Relaxed structures: I41/amd Mg2NF(001) on F-43m DyNiSb(100)

5 cells of Mg2NF(001) on 4 of DyNiSb(100), with [120] along [01-1]; the film is strained by −4.2% and −4.2% in the plane and +3.9% along its normal. The learned potential PET-MAD placed the film on the substrate, for up to three pairs of terminations. DFT then relaxed up to 6 Å on each side of the interface, with the rest of the substrate held and the rest of the film rigid, and the same atoms of each slab alone.

The interface (28 Dy, 40 F, 80 Mg, 40 N, 28 Ni and 28 Sb atoms), relaxed in r2SCAN+rVV10:
244
Lattice="0 8.9006 0 -8.9006 0 0 0 0 56" pbc="T T F"
Ni -6.674 0.003 6.881
Ni -2.224 4.453 6.881
Sb -6.678 2.218 8.028
Sb -2.228 2.236 8.03
Sb -6.679 6.686 8.03
Sb -2.227 6.668 8.028
Dy -4.367 0.003 8.071
Dy -0.086 0.004 8.071
Dy -8.818 4.453 8.071
Dy -4.537 4.454 8.071
Ni -4.45 2.228 9.646
Ni 0 2.228 9.646
Ni -4.451 6.678 9.646
Ni 0 6.678 9.646
Sb -4.445 0 11.211
Sb -0.01 0.001 11.211
Dy -6.676 2.219 11.21
Dy -2.227 2.232 11.21
Sb -8.895 4.45 11.211
Sb -4.461 4.451 11.211
Dy -6.677 6.683 11.21
Dy -2.225 6.669 11.21
Ni -6.675 0 12.783
Ni -2.225 0 12.783
Ni -6.675 4.45 12.783
Ni -2.225 4.45 12.783
Dy -4.45 0 14.356
Dy 0 0 14.356
Sb -6.675 2.225 14.356
Sb -2.225 2.225 14.356
Dy -4.45 4.45 14.356
Dy 0 4.45 14.356
Sb -6.675 6.675 14.356
Sb -2.225 6.675 14.356
Ni -4.45 2.225 15.929
Ni 0 2.225 15.929
Ni -4.45 6.675 15.929
Ni 0 6.675 15.929
Sb -4.45 0 17.503
Sb 0 0 17.503
Dy -6.675 2.225 17.503
Dy -2.225 2.225 17.503
Sb -4.45 4.45 17.503
Sb 0 4.45 17.503
Dy -6.675 6.675 17.503
Dy -2.225 6.675 17.503
Ni -6.675 0 19.076
Ni -2.225 0 19.076
Ni -6.675 4.45 19.076
Ni -2.225 4.45 19.076
Dy -4.45 0 20.65
Dy 0 0 20.65
Sb -6.675 2.225 20.65
Sb -2.225 2.225 20.65
Dy -4.45 4.45 20.65
Dy 0 4.45 20.65
Sb -6.675 6.675 20.65
Sb -2.225 6.675 20.65
Ni -4.45 2.225 22.223
Ni 0 2.225 22.223
Ni -4.45 6.675 22.223
Ni 0 6.675 22.223
Sb -4.447 0.004 23.776
Dy -6.679 2.238 23.794
Dy -2.221 2.228 23.776
Sb -8.897 4.446 23.816
Dy -2.239 6.642 23.77
Dy -6.66 6.659 23.75
Sb -0.004 8.887 23.786
Sb -4.453 4.426 23.885
Ni -6.7 0.023 25.313
Ni -2.209 8.881 25.313
Ni -6.686 4.418 25.399
Ni -2.214 4.433 25.382
Sb -6.711 6.665 26.801
Dy -4.503 0.152 26.871
Sb -2.165 2.13 26.899
Sb -2.22 6.675 26.887
Dy -8.855 8.815 26.945
Sb -6.779 2.271 26.998
Dy -0.027 4.521 26.965
Dy -4.353 4.232 27.36
Ni -4.509 6.761 27.786
Ni -0.089 2.332 28.425
F -8.562 8.519 29.333
Mg -6.62 7.537 29.635
Mg -1.564 0.555 29.746
Mg -5.082 2.197 29.701
N -4.11 4.117 29.678
Mg -3.074 6.026 29.798
N -5.861 0.403 30.349
N -0.523 2.267 30.327
Mg -8.434 4.096 30.332
F -3.279 1.478 30.351
F -1.413 4.992 30.413
N -7.56 5.905 30.419
N -2.216 7.742 30.493
Mg -7.626 1.306 30.641
Mg -2.377 3.235 30.55
F -6.651 3.144 30.668
Mg -5.757 4.968 30.687
F -4.802 6.672 30.72
Mg -0.439 6.834 30.667
Mg -4.054 8.518 30.83
Mg -0.557 2.213 32.449
Mg -5.864 0.477 32.507
Mg -7.555 5.933 32.502
F -8.516 4.056 32.584
Mg -2.241 7.658 32.557
Mg -4.058 4.068 32.754
N -7.655 1.373 32.901
F -4.962 2.289 32.926
N -2.294 3.182 32.88
N -5.819 4.948 32.953
F -3.145 5.84 32.967
N -0.461 6.746 32.958
N -4.057 8.534 32.981
F -1.394 0.522 33.136
F -6.705 7.637 33.131
Mg -6.758 3.169 33.278
Mg -1.35 4.958 33.306
Mg -4.924 6.747 33.349
Mg -3.186 1.395 33.374
Mg -8.505 8.515 33.423
Mg -7.616 1.395 35.116
Mg -2.275 3.175 35.116
Mg -5.836 4.955 35.116
Mg -0.495 6.736 35.116
Mg -4.056 8.516 35.116
F -5.835 0.506 35.536
N -3.164 1.395 35.542
F -0.495 2.286 35.536
N -6.724 3.175 35.542
F -4.055 4.066 35.536
N -1.384 4.956 35.542
F -7.615 5.846 35.536
N -4.944 6.736 35.542
F -2.275 7.626 35.536
N -8.505 8.516 35.542
Mg -1.384 0.505 35.964
Mg -4.944 2.285 35.964
Mg -8.504 4.066 35.964
Mg -3.164 5.846 35.964
Mg -6.724 7.626 35.964
Mg -3.164 1.396 37.711
Mg -6.724 3.176 37.711
Mg -1.384 4.956 37.711
Mg -4.944 6.736 37.711
Mg -8.505 8.517 37.711
N -1.384 0.506 38.135
F -7.613 1.396 38.137
N -4.944 2.286 38.135
F -2.273 3.176 38.137
N -8.504 4.066 38.135
F -5.833 4.956 38.137
N -3.164 5.846 38.135
F -0.493 6.736 38.137
N -6.724 7.626 38.135
F -4.053 8.516 38.137
Mg -5.834 0.505 38.559
Mg -0.494 2.285 38.559
Mg -4.054 4.065 38.559
Mg -7.614 5.845 38.559
Mg -2.274 7.625 38.559
Mg -1.385 0.505 40.306
Mg -4.946 2.285 40.306
Mg -8.506 4.065 40.306
Mg -3.165 5.846 40.306
Mg -6.726 7.626 40.306
N -5.834 0.505 40.731
F -3.165 1.396 40.726
N -0.494 2.285 40.731
F -6.725 3.176 40.726
N -4.054 4.066 40.731
F -1.385 4.956 40.726
N -7.614 5.846 40.731
F -4.945 6.736 40.726
N -2.274 7.626 40.731
F -8.505 8.516 40.726
Mg -7.614 1.395 41.154
Mg -2.274 3.176 41.154
Mg -5.834 4.956 41.154
Mg -0.494 6.736 41.154
Mg -4.054 8.516 41.154
Mg -5.834 0.506 42.901
Mg -0.494 2.286 42.901
Mg -4.054 4.066 42.901
Mg -7.614 5.846 42.901
Mg -2.274 7.626 42.901
F -1.383 0.505 43.327
N -7.614 1.396 43.325
F -4.943 2.286 43.327
N -2.274 3.176 43.325
F -8.503 4.066 43.327
N -5.834 4.956 43.325
F -3.163 5.846 43.327
N -0.494 6.736 43.325
F -6.723 7.626 43.327
N -4.054 8.516 43.325
Mg -3.164 1.395 43.749
Mg -6.724 3.175 43.749
Mg -1.384 4.955 43.749
Mg -4.944 6.735 43.749
Mg -8.504 8.515 43.749
Mg -7.614 1.395 45.475
Mg -2.273 3.175 45.475
Mg -5.834 4.955 45.475
Mg -0.493 6.736 45.475
Mg -4.053 8.516 45.475
F -5.833 0.506 45.788
F -0.492 2.287 45.788
F -4.053 4.067 45.788
F -7.613 5.847 45.788
F -2.273 7.627 45.788
N -3.162 1.396 45.937
N -6.722 3.176 45.937
N -1.382 4.957 45.937
N -4.942 6.737 45.937
N -8.502 8.517 45.937
Mg -1.381 0.508 46.355
Mg -4.942 2.288 46.355
Mg -8.502 4.068 46.355
Mg -3.162 5.848 46.355
Mg -6.722 7.628 46.355
Mg -3.162 1.397 48.2
Mg -6.722 3.177 48.2
Mg -1.381 4.957 48.2
Mg -4.942 6.738 48.2
Mg -8.502 8.518 48.2
N -1.38 0.51 48.455
N -4.94 2.29 48.455
N -8.5 4.07 48.455
N -3.16 5.85 48.455
N -6.72 7.63 48.455
Mg -5.831 0.509 49.004
Mg -0.491 2.289 49.004
Mg -4.051 4.069 49.004
Mg -7.612 5.849 49.004
Mg -2.271 7.629 49.004
F -7.609 1.404 49.156
F -2.269 3.184 49.156
F -5.829 4.964 49.156
F -0.489 6.744 49.156
F -4.049 8.524 49.156

The strained slab of I41/amd Mg2NF(001) alone (40 F, 80 Mg and 40 N atoms), relaxed in r2SCAN+rVV10:
160
Lattice="0 8.9006 0 -8.9006 0 0 0 0 33.6" pbc="T T F"
F -3.165 1.359 7.082
F -6.725 3.139 7.082
F -1.385 4.919 7.082
F -4.945 6.699 7.082
F -8.505 8.48 7.082
Mg -1.385 0.469 7.226
Mg -4.945 2.249 7.226
Mg -8.505 4.03 7.226
Mg -3.165 5.81 7.226
Mg -6.725 7.59 7.226
N -5.836 0.47 7.757
N -0.496 2.25 7.757
N -4.056 4.03 7.757
N -7.616 5.81 7.757
N -2.276 7.59 7.757
Mg -7.616 1.359 8.029
Mg -2.276 3.139 8.029
Mg -5.836 4.919 8.029
Mg -0.496 6.699 8.029
Mg -4.056 8.48 8.029
Mg -5.836 0.47 9.868
Mg -0.495 2.25 9.868
Mg -4.056 4.03 9.868
Mg -7.616 5.81 9.868
Mg -2.275 7.59 9.868
N -7.616 1.36 10.276
N -2.275 3.14 10.276
N -5.835 4.92 10.276
N -0.495 6.7 10.276
N -4.055 8.48 10.276
F -1.385 0.47 10.415
F -4.946 2.25 10.415
F -8.506 4.03 10.415
F -3.165 5.81 10.415
F -6.726 7.59 10.415
Mg -3.165 1.36 10.752
Mg -6.725 3.14 10.752
Mg -1.385 4.92 10.752
Mg -4.945 6.7 10.752
Mg -8.505 8.48 10.752
Mg -7.616 1.36 12.483
Mg -2.275 3.14 12.483
Mg -5.835 4.92 12.483
Mg -0.495 6.7 12.483
Mg -4.055 8.48 12.483
F -5.835 0.47 12.902
N -3.164 1.36 12.908
F -0.494 2.251 12.902
N -6.724 3.14 12.908
F -4.055 4.031 12.902
N -1.384 4.92 12.908
F -7.615 5.811 12.902
N -4.944 6.7 12.908
F -2.275 7.591 12.902
N -8.504 8.48 12.908
Mg -1.384 0.47 13.331
Mg -4.944 2.25 13.331
Mg -8.504 4.03 13.331
Mg -3.164 5.81 13.331
Mg -6.724 7.591 13.331
Mg -3.164 1.361 15.078
Mg -6.724 3.141 15.078
Mg -1.384 4.921 15.078
Mg -4.944 6.701 15.078
Mg -8.505 8.481 15.078
N -1.384 0.47 15.502
F -7.613 1.36 15.504
N -4.944 2.251 15.502
F -2.273 3.14 15.504
N -8.504 4.031 15.502
F -5.833 4.92 15.504
N -3.164 5.811 15.502
F -0.493 6.701 15.504
N -6.724 7.591 15.502
F -4.053 8.481 15.504
Mg -5.834 0.469 15.926
Mg -0.493 2.25 15.926
Mg -4.054 4.03 15.926
Mg -7.614 5.81 15.926
Mg -2.274 7.59 15.926
Mg -1.385 0.47 17.672
Mg -4.946 2.25 17.672
Mg -8.506 4.03 17.672
Mg -3.165 5.81 17.672
Mg -6.726 7.59 17.672
N -5.834 0.47 18.098
F -3.165 1.361 18.092
N -0.494 2.25 18.098
F -6.725 3.141 18.092
N -4.054 4.03 18.098
F -1.384 4.921 18.092
N -7.614 5.81 18.098
F -4.945 6.701 18.092
N -2.274 7.59 18.098
F -8.505 8.481 18.092
Mg -7.614 1.36 18.52
Mg -2.274 3.14 18.52
Mg -5.834 4.92 18.52
Mg -0.494 6.7 18.52
Mg -4.054 8.481 18.52
Mg -5.834 0.471 20.267
Mg -0.494 2.251 20.267
Mg -4.054 4.031 20.267
Mg -7.614 5.811 20.267
Mg -2.274 7.591 20.267
F -1.383 0.47 20.693
N -7.614 1.36 20.691
F -4.943 2.25 20.693
N -2.274 3.141 20.691
F -8.503 4.03 20.693
N -5.834 4.921 20.691
F -3.163 5.811 20.693
N -0.494 6.701 20.691
F -6.723 7.591 20.693
N -4.054 8.481 20.691
Mg -3.164 1.36 21.115
Mg -6.724 3.14 21.115
Mg -1.383 4.92 21.115
Mg -4.944 6.7 21.115
Mg -8.504 8.48 21.115
Mg -7.614 1.36 22.842
Mg -2.273 3.14 22.842
Mg -5.833 4.92 22.842
Mg -0.493 6.7 22.842
Mg -4.053 8.48 22.842
F -5.833 0.471 23.154
F -0.492 2.251 23.154
F -4.053 4.031 23.154
F -7.613 5.811 23.154
F -2.272 7.592 23.154
N -3.162 1.361 23.303
N -6.722 3.141 23.303
N -1.382 4.921 23.303
N -4.942 6.701 23.303
N -8.502 8.481 23.303
Mg -1.381 0.473 23.721
Mg -4.941 2.253 23.721
Mg -8.502 4.033 23.721
Mg -3.161 5.813 23.721
Mg -6.722 7.593 23.721
Mg -3.162 1.362 25.566
Mg -6.722 3.142 25.566
Mg -1.381 4.922 25.566
Mg -4.942 6.702 25.566
Mg -8.502 8.482 25.566
N -1.38 0.474 25.822
N -4.94 2.255 25.822
N -8.5 4.035 25.822
N -3.16 5.815 25.822
N -6.72 7.595 25.822
Mg -5.831 0.474 26.37
Mg -0.491 2.254 26.37
Mg -4.051 4.034 26.37
Mg -7.611 5.814 26.37
Mg -2.271 7.594 26.37
F -7.609 1.368 26.522
F -2.269 3.148 26.522
F -5.829 4.928 26.522
F -0.489 6.709 26.522
F -4.049 8.489 26.522
